Relaxed structures from a DFT study of O2 on S's site in free-standing monolayer 1T-HfS2

They can include metastable forms and reference structures, such as a clean host or a free molecule. Learned potentials proposed many of the starting structures, and made any amorphous part.

A slab (Hf36O2S71, charge -1, net moment 1 μB), relaxed in r2SCAN+rVV10:
109
Lattice="21.7999 0 0 -10.8999 18.8793 0 0 0 19" pbc="T T F"
S 1.873 0.96 7.838
S 19.886 0.984 7.763
S -0.066 4.276 7.75
S 16.298 1.041 7.908
S 7.363 4.217 7.944
S 14.518 4.203 7.939
S 18.138 4.192 7.861
S 1.841 7.326 7.938
S -1.835 7.359 7.917
S 16.339 7.351 7.947
S 7.244 16.735 7.917
S 10.895 16.788 7.93
S 5.41 1.04 8.046
S 12.698 1.048 7.974
S 9.073 1.05 8.011
S 3.627 4.088 8.014
S 10.917 4.199 7.991
S 5.445 7.318 7.964
S 9.106 7.356 7.973
S 12.718 7.355 7.976
S -3.642 10.497 7.965
S -0.003 10.484 7.966
S 3.63 10.475 7.956
S 7.263 10.486 7.973
S 10.905 10.506 7.973
S 14.529 10.509 7.984
S -1.824 13.638 7.988
S 1.806 13.621 7.978
S 5.44 13.615 7.967
S 9.081 13.635 7.97
S -5.46 13.653 7.995
S 12.714 13.672 7.993
S -3.641 16.794 8.003
S -0.015 16.775 7.981
S 3.612 16.765 7.961
S -7.276 16.892 8.084
Hf 1.577 3.07 9.221
Hf 19.998 3.083 9.223
Hf -0.042 0.098 9.262
Hf 16.35 3.143 9.337
Hf 5.578 3.195 9.32
Hf -0.02 6.294 9.321
Hf 18.165 6.272 9.342
Hf 7.238 18.86 9.291
Hf 12.732 3.145 9.417
Hf 3.626 6.237 9.394
Hf 7.291 6.329 9.412
Hf 10.918 6.306 9.426
Hf 14.54 6.297 9.398
Hf -5.452 9.443 9.406
Hf -1.829 9.44 9.394
Hf 1.817 9.417 9.394
Hf 5.443 9.426 9.398
Hf 9.091 9.457 9.41
Hf 12.72 9.454 9.419
Hf -7.274 12.61 9.429
Hf -3.648 12.601 9.424
Hf -0.006 12.573 9.414
Hf 3.627 12.572 9.412
Hf 7.263 12.588 9.412
Hf 10.9 12.611 9.42
Hf -1.828 15.722 9.443
Hf 1.807 15.72 9.413
Hf 5.436 15.718 9.395
Hf -9.09 15.792 9.419
Hf -5.485 15.77 9.435
Hf 9.086 15.751 9.382
Hf -0.001 18.867 9.422
Hf 3.622 18.868 9.39
Hf 9.133 3.149 9.453
Hf -3.634 18.866 9.452
Hf 3.59 0.164 9.638
O -0.105 2.09 9.933
O 2.72 1.938 10.541
S 18.227 2.093 10.73
S -1.804 5.145 10.725
S 1.752 5.115 10.739
S 14.57 2.094 10.822
S 16.374 5.222 10.8
S 5.473 5.263 10.818
S -0.008 8.341 10.813
S 3.623 8.345 10.828
S -3.631 8.35 10.816
S -1.822 11.517 10.847
S 1.812 11.509 10.844
S 5.447 11.521 10.842
S 7.267 14.698 10.831
S 1.825 17.823 10.849
S 5.464 17.838 10.8
S 9.088 17.906 10.752
S 7.296 2.115 10.885
S 10.931 2.092 10.882
S 12.737 5.248 10.852
S 9.1 5.265 10.861
S 7.268 8.401 10.858
S 10.904 8.403 10.857
S 14.54 8.387 10.854
S -5.458 11.534 10.855
S 9.08 11.548 10.852
S 12.71 11.551 10.859
S -7.296 14.704 10.871
S -3.639 14.675 10.874
S 0.001 14.668 10.861
S 3.631 14.672 10.854
S 10.874 14.713 10.851
S -5.422 17.803 10.909
S -1.809 17.828 10.878
S -9.223 17.902 10.852
S 4.267 2.041 11.25

A slab (Hf36O2S71, charge -2), relaxed in r2SCAN+rVV10:
109
Lattice="21.7999 0 0 -10.8999 18.8793 0 0 0 19" pbc="T T F"
S 10.901 4.171 7.916
S 14.529 4.177 7.885
S 18.146 4.209 7.852
S 12.718 7.342 7.87
S 9.071 7.35 7.904
S 16.365 7.356 7.886
S 10.888 10.496 7.904
S 14.557 10.501 7.917
S 20.048 0.949 8.008
S 9.031 0.996 8.05
S 12.702 1.004 7.979
S 16.362 1.005 7.959
S 0.12 4.192 8.009
S 7.286 4.198 7.957
S 5.397 7.33 7.999
S -1.772 7.356 7.961
S -3.601 10.525 7.982
S 0.023 10.506 8.038
S 3.611 10.498 8.036
S 7.23 10.511 7.967
S 12.725 13.618 7.957
S 5.431 13.651 8.035
S 9.068 13.688 7.998
S 3.631 16.754 8.036
S 7.283 16.764 8.049
S 1.889 1.008 8.081
S 1.841 7.339 8.051
S 1.809 13.64 8.06
S -5.429 13.707 8.051
S -1.809 13.668 8.073
S -0.024 16.759 8.072
S 5.331 0.973 8.235
S 3.527 4.12 8.156
S -3.664 16.8 8.153
S -7.26 16.924 8.237
S 10.914 16.913 8.156
Hf -1.753 3.112 9.281
Hf 16.375 3.146 9.313
Hf -3.618 6.273 9.314
Hf 10.9 6.291 9.314
Hf 14.542 6.289 9.302
Hf 9.081 9.442 9.342
Hf 12.719 9.443 9.315
Hf 14.553 0 9.429
Hf 18.235 0.028 9.424
Hf 5.441 3.146 9.411
Hf 9.074 3.14 9.399
Hf 12.721 3.14 9.351
Hf 0.013 6.223 9.427
Hf 7.258 6.29 9.377
Hf -5.441 9.441 9.352
Hf -1.806 9.425 9.432
Hf 5.44 9.426 9.433
Hf -7.265 12.599 9.401
Hf 7.275 12.604 9.432
Hf 10.898 12.597 9.377
Hf -9.088 15.74 9.41
Hf 10.881 0.002 9.465
Hf 3.621 6.22 9.504
Hf 1.815 9.411 9.5
Hf -3.644 12.603 9.467
Hf -0.006 12.587 9.502
Hf 3.637 12.586 9.487
Hf 1.815 15.739 9.5
Hf 5.475 15.751 9.497
Hf 9.141 15.786 9.502
Hf 7.192 0.027 9.599
Hf -5.51 15.786 9.599
Hf -1.848 15.752 9.557
Hf 0.147 0.202 9.825
Hf 1.718 2.922 9.824
Hf 3.392 0.141 9.984
O -0.256 2.248 10.258
O 1.715 1.111 10.808
S 10.935 2.136 10.841
S 14.554 2.136 10.798
S 18.179 2.156 10.79
S -1.86 5.206 10.791
S 16.343 5.249 10.751
S 9.12 5.274 10.797
S 12.73 5.262 10.758
S -3.656 8.355 10.8
S 7.302 8.399 10.818
S 10.915 8.383 10.76
S 14.525 8.371 10.758
S -5.465 11.49 10.842
S 9.094 11.505 10.818
S 12.709 11.492 10.797
S 7.349 2.167 10.919
S 5.52 5.315 10.879
S -0.025 8.374 10.887
S 3.65 8.393 10.911
S -1.831 11.513 10.9
S 1.821 11.534 10.927
S 5.471 11.527 10.884
S -7.285 14.58 10.919
S 10.875 14.59 10.879
S 3.64 14.684 10.926
S 7.274 14.67 10.909
S 1.832 17.857 10.898
S 5.452 17.862 10.884
S 1.766 5.246 10.979
S -3.633 14.649 10.973
S 0.013 14.678 10.951
S -1.785 17.85 10.971
S 9.058 17.875 10.977
S 3.951 2.36 11.148
S -9.152 17.429 11.146
S -5.442 17.827 11.104

A slab (Hf36O2S71, charge -2), relaxed in HSE06:
109
Lattice="21.8967 0 0 -10.9484 18.9631 0 0 0 19" pbc="T T F"
S 10.95 4.187 7.92
S 14.592 4.195 7.891
S 18.227 4.226 7.859
S 9.111 7.383 7.904
S 12.775 7.374 7.872
S 16.436 7.389 7.892
S 10.934 10.541 7.904
S 14.622 10.547 7.921
S 20.134 0.949 8.015
S 12.757 1.006 7.992
S 16.431 1.008 7.969
S 0.122 4.214 8.015
S 7.32 4.216 7.958
S -1.78 7.39 7.97
S 5.418 7.364 8.002
S 3.624 10.546 8.044
S -3.617 10.573 7.993
S 7.26 10.557 7.971
S 5.452 13.712 8.043
S 9.104 13.749 8.001
S 12.782 13.675 7.957
S 1.902 1.01 8.081
S 9.071 0.998 8.061
S 1.847 7.374 8.057
S 0.021 10.554 8.051
S -1.818 13.73 8.088
S 1.815 13.701 8.073
S -5.453 13.769 8.062
S -0.027 16.833 8.088
S 3.643 16.829 8.05
S 7.312 16.837 8.057
S 5.352 0.974 8.243
S 3.539 4.14 8.158
S -3.681 16.875 8.168
S -7.29 17.001 8.242
S 10.958 16.988 8.157
Hf -1.754 3.12 9.283
Hf 16.45 3.159 9.316
Hf -3.633 6.298 9.316
Hf 10.947 6.318 9.313
Hf 14.607 6.316 9.301
Hf 9.119 9.484 9.34
Hf 12.775 9.484 9.313
Hf 14.615 0 9.439
Hf 18.314 0.026 9.431
Hf 5.461 3.161 9.409
Hf 9.113 3.153 9.4
Hf 12.777 3.153 9.354
Hf 0.013 6.252 9.432
Hf 7.289 6.318 9.372
Hf -5.466 9.482 9.355
Hf -1.816 9.467 9.439
Hf 5.462 9.467 9.434
Hf -7.298 12.654 9.401
Hf 7.306 12.66 9.433
Hf 10.945 12.652 9.372
Hf -9.131 15.813 9.406
Hf 10.925 0.001 9.476
Hf 3.634 6.245 9.505
Hf 1.822 9.453 9.505
Hf -0.007 12.643 9.513
Hf 3.651 12.642 9.495
Hf -3.662 12.662 9.476
Hf 1.821 15.809 9.513
Hf 5.499 15.82 9.504
Hf 9.182 15.857 9.504
Hf 7.217 0.029 9.609
Hf -1.86 15.823 9.572
Hf -5.541 15.86 9.608
Hf 0.151 0.206 9.822
Hf 1.724 2.929 9.823
Hf 3.4 0.144 9.986
O -0.253 2.253 10.248
S 16.416 5.271 10.749
O 1.722 1.114 10.8
S 10.981 2.148 10.842
S 14.617 2.147 10.8
S 18.259 2.166 10.789
S -1.869 5.228 10.79
S 9.158 5.299 10.791
S 12.784 5.287 10.754
S -3.674 8.391 10.801
S 7.333 8.434 10.813
S 10.962 8.42 10.754
S 14.587 8.408 10.755
S -5.493 11.54 10.843
S 12.762 11.543 10.791
S 9.135 11.556 10.812
S 7.376 2.181 10.916
S 5.545 5.335 10.872
S -0.025 8.411 10.889
S 3.667 8.429 10.909
S -1.841 11.563 10.905
S 1.829 11.584 10.932
S 5.496 11.576 10.883
S -7.325 14.646 10.916
S 3.656 14.748 10.931
S 7.307 14.733 10.908
S 10.926 14.654 10.871
S 1.838 17.937 10.905
S 5.477 17.94 10.888
S 1.775 5.27 10.977
S -3.653 14.713 10.979
S 0.012 14.742 10.96
S -1.795 17.931 10.979
S 9.097 17.953 10.976
S 3.958 2.373 11.141
S -9.199 17.51 11.138
S -5.47 17.908 11.109

A slab (Hf36O2S71, charge +2), relaxed in HSE06:
109
Lattice="21.8967 0 0 -10.9484 18.9631 0 0 0 19" pbc="T T F"
S -9.739 18.788 7.521
S 11.317 17.021 8.235
S 0.051 4.301 8.345
S 19.958 1.007 8.387
S -1.87 7.414 8.436
S 1.847 7.408 8.434
S 16.402 1.054 8.544
S 3.565 4.169 8.501
S 7.269 4.201 8.549
S 14.599 4.215 8.55
S 18.259 4.202 8.452
S 5.493 7.378 8.482
S 9.122 7.381 8.546
S 16.412 7.376 8.519
S 7.313 10.545 8.503
S 14.599 10.54 8.539
S -3.663 10.551 8.519
S -0.009 10.565 8.483
S 3.667 10.557 8.484
S 10.952 10.565 8.54
S -1.826 13.72 8.543
S 1.822 13.731 8.519
S 5.478 13.725 8.52
S 3.633 16.896 8.545
S 5.435 1.019 8.575
S 9.117 1.062 8.576
S 12.768 1.069 8.582
S 10.938 4.216 8.569
S 12.768 7.386 8.551
S -5.456 13.705 8.559
S 12.802 13.741 8.564
S 9.119 13.815 8.579
S -7.209 16.835 8.578
S 7.325 16.832 8.579
S -3.631 16.866 8.575
S 0.001 16.885 8.567
O 1.96 0.532 8.822
Hf -0.009 0.181 9.808
Hf -1.75 3.146 9.769
Hf -0.05 6.404 9.787
Hf 16.443 3.175 9.949
Hf 18.245 6.309 9.912
Hf 3.673 6.371 9.858
Hf -1.833 9.51 9.924
Hf 1.819 9.51 9.885
Hf 5.469 9.492 9.934
Hf 7.278 12.6 9.919
Hf 0.007 12.653 9.94
Hf 3.637 12.653 9.924
Hf 5.388 15.829 9.944
Hf 7.329 0.011 10.005
Hf 10.955 0.021 10.024
Hf 14.587 0.037 10.023
Hf 18.222 0.025 9.96
Hf 5.443 3.158 9.958
Hf 9.114 3.174 10.004
Hf 12.773 3.18 10.006
Hf 1.731 3.358 9.99
Hf 7.303 6.321 9.973
Hf 10.95 6.329 9.984
Hf 14.6 6.327 9.972
Hf -5.465 9.469 9.972
Hf 9.138 9.486 9.977
Hf 12.774 9.488 9.982
Hf -7.273 12.608 9.97
Hf -3.628 12.632 9.975
Hf 10.962 12.666 9.957
Hf -5.39 15.769 10.016
Hf -1.8 15.809 10
Hf 1.803 15.818 9.987
Hf -8.974 15.786 10.059
Hf -7.235 18.879 10.057
Hf 8.919 15.752 10.16
O 0.078 2.12 10.394
S 3.477 2.104 11.304
S 18.379 2.152 11.326
S -1.761 5.206 11.257
S 0.01 8.411 11.308
S 3.629 8.415 11.332
S 10.958 14.856 11.33
S 9.254 18.008 11.298
S 7.243 2.128 11.417
S 10.938 2.132 11.44
S 14.636 2.142 11.424
S 1.759 5.31 11.351
S 5.412 5.278 11.355
S 9.102 5.286 11.418
S 12.778 5.29 11.421
S 16.464 5.271 11.378
S -3.621 8.404 11.362
S 7.277 8.444 11.379
S 10.943 8.449 11.412
S 14.605 8.436 11.404
S -5.461 11.58 11.408
S -1.8 11.574 11.387
S 1.835 11.58 11.357
S 5.473 11.596 11.366
S 9.118 11.624 11.376
S 12.766 11.618 11.403
S -3.606 14.727 11.444
S 0.018 14.737 11.417
S 3.653 14.744 11.397
S -9.223 17.945 11.365
S -1.83 17.918 11.443
S 1.827 17.915 11.44
S 5.492 17.92 11.41
S -7.247 14.735 11.453
S 7.223 14.73 11.479
S -5.461 17.893 11.467

A slab (Hf36O2S71, charge +1, net moment 1 μB), relaxed in HSE06:
109
Lattice="21.8967 0 0 -10.9484 18.9631 0 0 0 19" pbc="T T F"
S -0.059 4.291 7.748
S 19.981 0.985 7.75
S 18.23 4.21 7.829
S 1.893 0.956 7.852
S 12.755 1.048 7.927
S 16.377 1.042 7.867
S 7.39 4.229 7.924
S 10.963 4.217 7.941
S 14.587 4.222 7.895
S 5.467 7.348 7.931
S -1.836 7.392 7.893
S 1.848 7.356 7.919
S 9.142 7.39 7.926
S 12.777 7.394 7.925
S 16.418 7.389 7.906
S -3.654 10.55 7.946
S -0.002 10.529 7.942
S 3.642 10.52 7.933
S 7.294 10.534 7.93
S 10.957 10.561 7.938
S 1.813 13.681 7.945
S 5.462 13.678 7.929
S 9.126 13.704 7.935
S 3.629 16.837 7.924
S 7.282 16.811 7.892
S 10.953 16.871 7.923
S 5.417 1.039 8.045
S 9.108 1.051 7.978
S 3.64 4.1 8.004
S 14.599 10.566 7.951
S -5.483 13.722 7.985
S -1.835 13.7 7.967
S 12.776 13.746 7.978
S -0.02 16.844 7.958
S -3.663 16.868 7.993
S -7.308 16.979 8.101
Hf 1.589 3.074 9.225
Hf 20.096 3.093 9.203
Hf -0.041 0.1 9.26
Hf 5.603 3.203 9.299
Hf 16.431 3.155 9.287
Hf -0.021 6.313 9.3
Hf 14.607 6.323 9.34
Hf 18.248 6.295 9.301
Hf 7.273 18.947 9.262
Hf 3.64 18.953 9.343
Hf 9.176 3.162 9.411
Hf 12.794 3.159 9.357
Hf 3.639 6.26 9.368
Hf 10.968 6.333 9.366
Hf 7.323 6.357 9.367
Hf -5.474 9.484 9.369
Hf -1.837 9.478 9.366
Hf 1.823 9.455 9.367
Hf 5.465 9.466 9.356
Hf 9.135 9.502 9.355
Hf 12.778 9.497 9.37
Hf -0.008 12.627 9.386
Hf 3.643 12.627 9.374
Hf 7.296 12.644 9.364
Hf -7.307 12.667 9.407
Hf -3.665 12.655 9.402
Hf 10.95 12.673 9.381
Hf -5.512 15.843 9.433
Hf -1.839 15.792 9.419
Hf 1.815 15.791 9.374
Hf 5.465 15.79 9.354
Hf 9.127 15.824 9.353
Hf -9.131 15.866 9.42
Hf -3.651 18.951 9.435
Hf -0.001 18.951 9.378
Hf 3.604 0.161 9.661
O -0.105 2.1 9.908
O 2.766 1.96 10.53
S 18.292 2.103 10.689
S -1.82 5.17 10.698
S 1.76 5.15 10.72
S 16.439 5.243 10.747
S 9.115 17.977 10.729
S 7.343 2.13 10.846
S 10.987 2.102 10.819
S 14.629 2.106 10.764
S 5.505 5.287 10.782
S 9.145 5.29 10.808
S 12.795 5.27 10.789
S -3.651 8.385 10.777
S -0.009 8.38 10.776
S 3.644 8.386 10.791
S 7.305 8.439 10.796
S 10.952 8.438 10.798
S 14.601 8.418 10.793
S -5.482 11.577 10.825
S -1.828 11.565 10.817
S 1.824 11.56 10.806
S 5.472 11.57 10.796
S 9.117 11.594 10.802
S 12.76 11.593 10.819
S -3.649 14.736 10.848
S 0.005 14.733 10.825
S 3.648 14.735 10.801
S 7.294 14.756 10.789
S 10.913 14.77 10.821
S -1.806 17.907 10.845
S 1.833 17.902 10.801
S 5.48 17.913 10.757
S -7.329 14.762 10.859
S -5.431 17.88 10.904
S -9.275 17.977 10.855
S 4.291 2.046 11.252

A slab (Hf36O2S71, charge +1, net moment 1 μB), relaxed in HSE06:
109
Lattice="21.8967 0 0 -10.9484 18.9631 0 0 0 19" pbc="T T F"
S 1.346 0.681 7.52
S 19.932 1.025 8.294
S 0.078 4.254 8.346
S 18.262 4.193 8.417
S -1.845 7.381 8.437
S 7.286 16.832 8.447
S 11 16.828 8.399
S 12.755 1.049 8.534
S 16.379 1.048 8.465
S 3.587 4.123 8.54
S 14.587 4.204 8.507
S 5.478 7.339 8.516
S 1.857 7.368 8.463
S 9.113 7.351 8.546
S 12.762 7.362 8.531
S 16.412 7.362 8.494
S -3.661 10.531 8.503
S -0.002 10.53 8.489
S 3.662 10.521 8.499
S 7.3 10.515 8.514
S 10.947 10.521 8.522
S 14.593 10.529 8.525
S -5.48 13.694 8.524
S -1.832 13.692 8.52
S 1.824 13.691 8.505
S 5.475 13.681 8.493
S 9.133 13.687 8.478
S 12.785 13.705 8.519
S -0.006 16.858 8.534
S 3.637 16.853 8.504
S 5.432 1.02 8.609
S 9.111 1.051 8.561
S 7.265 4.18 8.574
S 10.931 4.198 8.556
S -7.283 16.922 8.569
S -3.654 16.862 8.552
O 2.052 0.984 8.955
Hf 0.005 0.112 9.682
Hf -1.742 3.092 9.759
Hf -0.032 6.337 9.809
Hf 7.291 18.958 9.85
Hf 16.446 3.148 9.887
Hf 3.659 6.321 9.907
Hf 14.603 6.305 9.944
Hf 18.249 6.28 9.882
Hf -1.832 9.475 9.92
Hf 1.823 9.476 9.912
Hf 5.477 9.481 9.949
Hf 16.422 9.46 9.948
Hf 0.006 12.632 9.931
Hf 3.652 12.633 9.93
Hf 7.305 12.642 9.925
Hf 10.949 12.643 9.93
Hf 1.829 15.792 9.948
Hf 5.471 15.796 9.912
Hf 9.126 15.821 9.862
Hf 3.655 18.958 9.946
Hf 5.455 3.144 10.018
Hf 1.739 3.215 9.994
Hf 9.125 3.158 10.006
Hf 12.782 3.152 9.972
Hf 7.3 6.307 9.985
Hf 10.952 6.313 9.978
Hf 9.125 9.475 9.961
Hf 12.772 9.47 9.96
Hf -3.644 12.617 9.953
Hf 14.586 12.625 9.964
Hf -9.13 15.814 9.954
Hf -5.455 15.752 9.958
Hf -1.813 15.787 9.962
Hf -3.606 18.958 9.992
Hf 0.019 18.953 9.985
Hf -7.198 18.892 10.14
O 0.02 2.081 10.385
S -1.778 5.168 11.245
S 9.222 18.012 11.204
S 18.354 2.11 11.267
S 16.46 5.238 11.34
S -3.631 8.379 11.34
S -0.001 8.375 11.315
S 7.334 14.777 11.329
S 10.923 14.782 11.341
S 5.506 17.911 11.336
S -9.25 17.979 11.312
S 3.537 2.115 11.418
S 7.28 2.094 11.436
S 10.957 2.098 11.416
S 14.642 2.106 11.367
S 1.75 5.221 11.354
S 5.428 5.266 11.4
S 9.116 5.264 11.422
S 12.788 5.26 11.397
S 3.627 8.388 11.357
S 7.286 8.425 11.393
S 10.946 8.426 11.399
S 14.606 8.411 11.382
S -5.472 11.571 11.381
S -1.818 11.562 11.368
S 1.828 11.565 11.358
S 5.479 11.583 11.367
S 9.123 11.6 11.37
S 12.761 11.591 11.385
S -3.649 14.731 11.395
S 0.008 14.727 11.382
S 3.667 14.738 11.364
S -7.313 14.756 11.383
S -1.82 17.889 11.417
S 1.838 17.895 11.394
S -5.444 17.867 11.48

A slab (Hf36O2S71, charge +1, net moment 1 μB), relaxed in HSE06:
109
Lattice="21.8967 0 0 -10.9484 18.9631 0 0 0 19" pbc="T T F"
S 1.348 0.707 7.52
S 19.929 1.035 8.291
S 0.079 4.263 8.344
S 18.259 4.203 8.415
S -1.847 7.392 8.433
S 7.283 16.843 8.445
S 10.997 16.84 8.396
S 12.752 1.06 8.536
S 16.376 1.058 8.464
S 3.586 4.133 8.539
S 14.583 4.215 8.506
S 5.476 7.35 8.515
S 1.856 7.379 8.461
S 9.111 7.362 8.545
S 12.759 7.373 8.53
S 16.409 7.373 8.491
S -3.663 10.543 8.5
S -0.003 10.542 8.487
S 3.66 10.533 8.499
S 7.298 10.526 8.513
S 10.944 10.533 8.521
S 14.59 10.541 8.523
S -5.483 13.706 8.522
S -1.833 13.705 8.518
S 1.823 13.703 8.506
S 5.473 13.692 8.493
S 9.13 13.698 8.477
S 12.782 13.716 8.517
S -0.008 16.87 8.535
S 3.634 16.864 8.505
S 5.429 1.031 8.61
S 9.109 1.063 8.562
S 7.263 4.191 8.575
S 10.928 4.209 8.556
S -7.286 16.935 8.568
S -3.656 16.874 8.551
O 2.051 1.005 8.959
Hf 0.002 0.123 9.68
Hf 18.237 0.007 9.848
Hf -1.746 3.104 9.756
Hf -0.033 6.347 9.806
Hf 14.601 0.006 9.948
Hf 16.443 3.159 9.886
Hf 3.656 6.33 9.906
Hf 14.601 6.317 9.942
Hf 18.246 6.291 9.878
Hf -1.834 9.487 9.916
Hf 1.821 9.487 9.91
Hf 5.474 9.491 9.948
Hf 16.42 9.472 9.944
Hf 0.004 12.643 9.93
Hf 3.65 12.645 9.93
Hf 7.302 12.653 9.925
Hf 10.946 12.654 9.929
Hf 1.827 15.804 9.949
Hf 5.469 15.807 9.913
Hf 9.123 15.832 9.86
Hf 7.34 0.006 9.992
Hf 10.964 0.002 9.987
Hf 1.735 3.223 9.994
Hf 5.452 3.156 10.018
Hf 9.121 3.169 10.007
Hf 12.778 3.163 9.973
Hf 7.297 6.317 9.985
Hf 10.949 6.324 9.978
Hf 9.122 9.486 9.961
Hf 12.769 9.481 9.958
Hf -3.647 12.629 9.951
Hf 14.584 12.637 9.962
Hf -9.133 15.824 9.95
Hf -5.458 15.764 9.956
Hf -1.815 15.798 9.962
Hf -7.201 18.903 10.141
O 0.015 2.092 10.383
S -1.78 5.18 11.241
S 9.221 18.023 11.202
S 18.353 2.121 11.265
S 16.459 5.25 11.337
S -3.634 8.39 11.336
S -0.004 8.386 11.311
S 7.333 14.789 11.329
S 10.922 14.793 11.339
S 5.505 17.922 11.337
S -9.253 17.99 11.31
S 3.535 2.127 11.421
S 7.277 2.105 11.436
S 10.955 2.109 11.418
S 14.641 2.118 11.367
S 1.748 5.233 11.352
S 5.425 5.278 11.4
S 9.113 5.276 11.423
S 12.787 5.272 11.396
S 3.625 8.4 11.355
S 7.284 8.436 11.392
S 10.944 8.438 11.398
S 14.604 8.422 11.379
S -5.474 11.582 11.378
S -1.821 11.573 11.366
S 1.825 11.576 11.357
S 5.477 11.595 11.366
S 9.121 11.612 11.369
S 12.759 11.603 11.383
S -3.653 14.742 11.393
S 0.005 14.737 11.382
S 3.665 14.749 11.364
S -7.316 14.768 11.38
S -1.823 17.9 11.418
S 1.835 17.906 11.395
S -5.446 17.877 11.48

A slab (Hf36O2S71), relaxed in HSE06:
109
Lattice="21.8967 0 0 -10.9484 18.9631 0 0 0 19" pbc="T T F"
S 1.539 0.303 7.694
S 19.928 0.971 8.132
S 0.043 4.336 8.137
S 5.545 1.119 8.194
S 18.27 4.2 8.25
S -7.283 16.726 8.231
S 10.892 16.786 8.247
S 16.364 1.044 8.312
S 9.141 1.068 8.336
S 3.682 4.32 8.289
S -1.827 7.41 8.328
S -3.642 16.835 8.331
S 7.252 16.8 8.328
S 12.764 1.054 8.37
O 2.396 1.608 8.36
S 10.962 4.23 8.375
S 14.605 4.214 8.351
S 7.313 4.259 8.354
S 1.864 7.428 8.365
S 5.491 7.407 8.413
S 9.131 7.39 8.416
S 12.776 7.379 8.395
S 16.43 7.371 8.359
S -3.648 10.535 8.394
S 0.007 10.546 8.412
S 3.659 10.542 8.437
S 7.298 10.527 8.438
S 10.946 10.526 8.419
S 14.598 10.524 8.396
S 9.108 13.648 8.384
S -5.473 13.669 8.377
S -1.826 13.687 8.401
S 1.821 13.687 8.423
S 5.46 13.671 8.418
S 12.757 13.662 8.362
S -0.004 16.849 8.385
S 3.627 16.841 8.389
Hf 3.529 0.077 9.337
Hf -1.691 3.08 9.526
Hf 21.788 0.015 9.64
Hf 1.802 3.185 9.618
Hf 7.253 0.004 9.722
Hf 5.447 3.174 9.732
Hf 16.464 3.154 9.734
Hf -3.615 6.28 9.735
Hf 0.007 6.336 9.705
Hf 9.104 15.785 9.743
Hf 12.762 15.81 9.719
Hf 7.251 18.955 9.685
Hf 10.923 0.008 9.799
Hf 14.575 -0.001 9.808
Hf 9.113 3.16 9.778
Hf 12.78 3.158 9.802
Hf 3.66 6.336 9.81
Hf 7.304 6.321 9.838
Hf 10.957 6.316 9.833
Hf 14.617 6.309 9.795
Hf -5.463 9.468 9.819
Hf -1.829 9.486 9.825
Hf 12.783 9.477 9.842
Hf -7.293 12.646 9.81
Hf 10.951 12.638 9.838
Hf -3.665 12.654 9.828
Hf -5.496 15.843 9.778
Hf -1.844 15.812 9.811
Hf 1.806 15.805 9.837
Hf 5.452 15.793 9.821
Hf 1.824 9.49 9.853
Hf 5.477 9.486 9.881
Hf 9.129 9.478 9.869
Hf -0.013 12.646 9.852
Hf 3.639 12.642 9.869
Hf 7.292 12.637 9.86
O 0.093 2.038 10.096
S -5.625 18.016 11.019
S -9.144 18.065 10.989
S 3.577 2.078 11.052
S 18.391 2.113 11.079
S -1.761 5.122 11.081
S 9.124 17.945 11.127
S 7.257 2.105 11.168
S 10.942 2.115 11.227
S 14.645 2.121 11.208
S 1.787 5.189 11.151
S 5.46 5.239 11.231
S 16.476 5.233 11.189
S 12.801 5.256 11.243
S -3.635 8.366 11.222
S -0.009 8.376 11.229
S -7.338 14.795 11.201
S -3.681 14.772 11.236
S 7.309 14.773 11.244
S 10.953 14.804 11.2
S -1.877 17.939 11.206
S 1.808 17.928 11.248
S 5.488 17.932 11.208
S 9.128 5.248 11.251
S 3.639 8.413 11.287
S 7.306 8.417 11.298
S 10.965 8.417 11.282
S 14.619 8.403 11.252
S -5.484 11.582 11.255
S -1.841 11.577 11.268
S 1.809 11.589 11.295
S 5.473 11.597 11.306
S 9.133 11.6 11.289
S 12.782 11.597 11.263
S -0.026 14.765 11.267
S 3.64 14.765 11.279
